Relaxed structures from a DFT study of CH3C(C)(CH3)NH2 adsorbed on Ru(0001)

They can include metastable forms and reference structures, such as a clean host or a free molecule. Learned potentials proposed many of the starting structures, and made any amorphous part.

A slab (C4H8NRu64), relaxed in rev-vdW-DF2 with the first 32 atoms held:
77
Lattice="10.8425 0 0 -5.4212 9.3898 0 0 0 25" pbc="T T F"
Ru 0 1.565 6
Ru 2.711 1.565 6
Ru 5.421 1.565 6
Ru 8.132 1.565 6
Ru -1.355 3.912 6
Ru 1.355 3.912 6
Ru 4.066 3.912 6
Ru 6.777 3.912 6
Ru -2.711 6.26 6
Ru 0 6.26 6
Ru 2.711 6.26 6
Ru 5.421 6.26 6
Ru -4.066 8.607 6
Ru -1.355 8.607 6
Ru 1.355 8.607 6
Ru 4.066 8.607 6
Ru 1.355 0.783 8.138
Ru 4.066 0.783 8.138
Ru 6.777 0.783 8.138
Ru 9.487 0.783 8.138
Ru 0 3.13 8.138
Ru 2.711 3.13 8.138
Ru 5.421 3.13 8.138
Ru 8.132 3.13 8.138
Ru -1.355 5.477 8.138
Ru 1.355 5.477 8.138
Ru 4.066 5.477 8.138
Ru 6.777 5.477 8.138
Ru -2.711 7.825 8.138
Ru 0 7.825 8.138
Ru 2.711 7.825 8.138
Ru 5.421 7.825 8.138
Ru 0.015 1.558 10.267
Ru 2.717 1.558 10.254
Ru 5.421 1.563 10.269
Ru 8.14 1.561 10.266
Ru -1.356 3.912 10.268
Ru 1.367 3.899 10.286
Ru 4.066 3.901 10.284
Ru 6.787 3.91 10.267
Ru -2.704 6.246 10.265
Ru 0.01 6.252 10.271
Ru 2.716 6.253 10.259
Ru 5.425 6.255 10.271
Ru -4.057 8.609 10.272
Ru -1.356 8.607 10.273
Ru 1.362 8.605 10.267
Ru 4.071 8.605 10.265
Ru 6.759 0.785 12.334
Ru 9.511 0.785 12.335
Ru -0.048 3.15 12.326
Ru 8.133 3.113 12.331
Ru 5.477 3.154 12.328
Ru -1.339 5.475 12.331
Ru 1.341 5.499 12.325
Ru 4.088 5.5 12.324
Ru 6.769 5.473 12.329
Ru -2.71 7.777 12.328
Ru -0.005 7.834 12.335
Ru 2.713 7.819 12.33
Ru 5.427 7.835 12.336
Ru 1.274 0.724 12.401
Ru 4.152 0.726 12.393
Ru 2.713 3.212 12.474
C 2.718 1.446 13.569
N 2.697 3.462 14.659
C 2.717 1.987 14.995
H 1.85 3.94 14.983
H 3.522 3.967 14.998
H 0.555 1.912 15.245
H 4.882 1.98 15.223
C 1.467 1.606 15.783
C 3.986 1.644 15.769
H 1.426 0.514 15.906
H 4.063 0.553 15.889
H 1.48 2.075 16.779
H 3.966 2.109 16.768

A slab (C4H8NRu64), relaxed in rev-vdW-DF2 with the first 32 atoms held:
77
Lattice="10.8425 0 0 -5.4212 9.3898 0 0 0 25" pbc="T T F"
Ru 0 1.565 6
Ru 2.711 1.565 6
Ru 5.421 1.565 6
Ru 8.132 1.565 6
Ru -1.355 3.912 6
Ru 1.355 3.912 6
Ru 4.066 3.912 6
Ru 6.777 3.912 6
Ru -2.711 6.26 6
Ru 0 6.26 6
Ru 2.711 6.26 6
Ru 5.421 6.26 6
Ru -4.066 8.607 6
Ru -1.355 8.607 6
Ru 1.355 8.607 6
Ru 4.066 8.607 6
Ru 1.355 0.783 8.138
Ru 4.066 0.783 8.138
Ru 6.777 0.783 8.138
Ru 9.487 0.783 8.138
Ru 0 3.13 8.138
Ru 2.711 3.13 8.138
Ru 5.421 3.13 8.138
Ru 8.132 3.13 8.138
Ru -1.355 5.477 8.138
Ru 1.355 5.477 8.138
Ru 4.066 5.477 8.138
Ru 6.777 5.477 8.138
Ru -2.711 7.825 8.138
Ru 0 7.825 8.138
Ru 2.711 7.825 8.138
Ru 5.421 7.825 8.138
Ru 2.712 1.559 10.24
Ru 0.024 1.551 10.286
Ru 5.435 1.57 10.278
Ru 8.143 1.565 10.268
Ru -1.365 3.913 10.273
Ru 1.349 3.902 10.26
Ru 4.082 3.911 10.275
Ru 6.783 3.909 10.283
Ru -2.708 6.24 10.275
Ru 0.007 6.254 10.255
Ru 2.716 6.256 10.268
Ru 5.434 6.259 10.268
Ru -4.062 8.622 10.282
Ru -1.364 8.594 10.261
Ru 1.361 8.604 10.266
Ru 4.075 8.606 10.272
Ru 4.159 0.709 12.338
Ru 6.793 0.76 12.329
Ru 9.52 0.783 12.344
Ru -0.047 3.145 12.332
Ru 8.137 3.112 12.337
Ru 2.698 3.246 12.341
Ru -1.338 5.485 12.332
Ru 1.357 5.459 12.329
Ru 4.06 5.502 12.327
Ru 6.772 5.482 12.338
Ru -2.72 7.768 12.33
Ru -0.013 7.83 12.327
Ru 2.716 7.825 12.329
Ru 5.441 7.847 12.344
Ru 5.396 3.112 12.43
Ru 1.349 0.778 12.464
C 2.862 1.647 13.553
N 4.799 2.764 14.595
C 3.484 2.01 14.91
H 5.589 2.26 15.014
H 4.769 3.695 15.025
H 4.542 0.119 15.193
H 2.387 3.88 15.183
C 3.822 0.757 15.728
C 2.57 2.936 15.721
H 2.909 0.166 15.885
H 1.597 2.448 15.874
H 4.236 1.036 16.71
H 3.015 3.154 16.705

A slab (C4H8NRu64), relaxed in rev-vdW-DF2 with the first 32 atoms held:
77
Lattice="10.8425 0 0 -5.4212 9.3898 0 0 0 25" pbc="T T F"
Ru 0 1.565 6
Ru 2.711 1.565 6
Ru 5.421 1.565 6
Ru 8.132 1.565 6
Ru -1.355 3.912 6
Ru 1.355 3.912 6
Ru 4.066 3.912 6
Ru 6.777 3.912 6
Ru -2.711 6.26 6
Ru 0 6.26 6
Ru 2.711 6.26 6
Ru 5.421 6.26 6
Ru -4.066 8.607 6
Ru -1.355 8.607 6
Ru 1.355 8.607 6
Ru 4.066 8.607 6
Ru 1.355 0.783 8.138
Ru 4.066 0.783 8.138
Ru 6.777 0.783 8.138
Ru 9.487 0.783 8.138
Ru 0 3.13 8.138
Ru 2.711 3.13 8.138
Ru 5.421 3.13 8.138
Ru 8.132 3.13 8.138
Ru -1.355 5.477 8.138
Ru 1.355 5.477 8.138
Ru 4.066 5.477 8.138
Ru 6.777 5.477 8.138
Ru -2.711 7.825 8.138
Ru 0 7.825 8.138
Ru 2.711 7.825 8.138
Ru 5.421 7.825 8.138
Ru -0.001 1.565 10.274
Ru 2.717 1.563 10.267
Ru 5.426 1.563 10.265
Ru 8.141 1.567 10.272
Ru -1.349 3.906 10.254
Ru 1.355 3.911 10.269
Ru 4.074 3.909 10.266
Ru 6.791 3.906 10.267
Ru -2.699 6.247 10.286
Ru 0.001 6.248 10.284
Ru 2.721 6.258 10.267
Ru 5.421 6.26 10.268
Ru -4.056 8.599 10.271
Ru -1.35 8.601 10.259
Ru 1.359 8.602 10.271
Ru 4.073 8.593 10.265
Ru 9.488 0.735 12.328
Ru 1.35 0.792 12.335
Ru 4.069 0.776 12.33
Ru 6.783 0.793 12.336
Ru 2.693 3.133 12.334
Ru 5.444 3.133 12.335
Ru 1.412 5.502 12.328
Ru 4.067 5.46 12.331
Ru 6.729 5.498 12.326
Ru -2.725 7.846 12.325
Ru 0.023 7.848 12.324
Ru 2.703 7.82 12.329
Ru 5.438 7.823 12.331
Ru 0.085 3.075 12.394
Ru 8.049 3.072 12.4
Ru -1.351 5.56 12.473
C -1.352 3.795 13.569
N -1.337 5.813 14.657
C -1.355 4.338 14.995
H -2.162 6.318 14.995
H -0.49 6.293 14.979
H 0.806 4.271 15.245
H 7.322 4.329 15.221
C -0.104 3.962 15.783
C 8.218 3.995 15.769
H -0.06 2.871 15.908
H 8.143 2.905 15.892
H -0.121 4.432 16.78
H 8.236 4.464 16.766
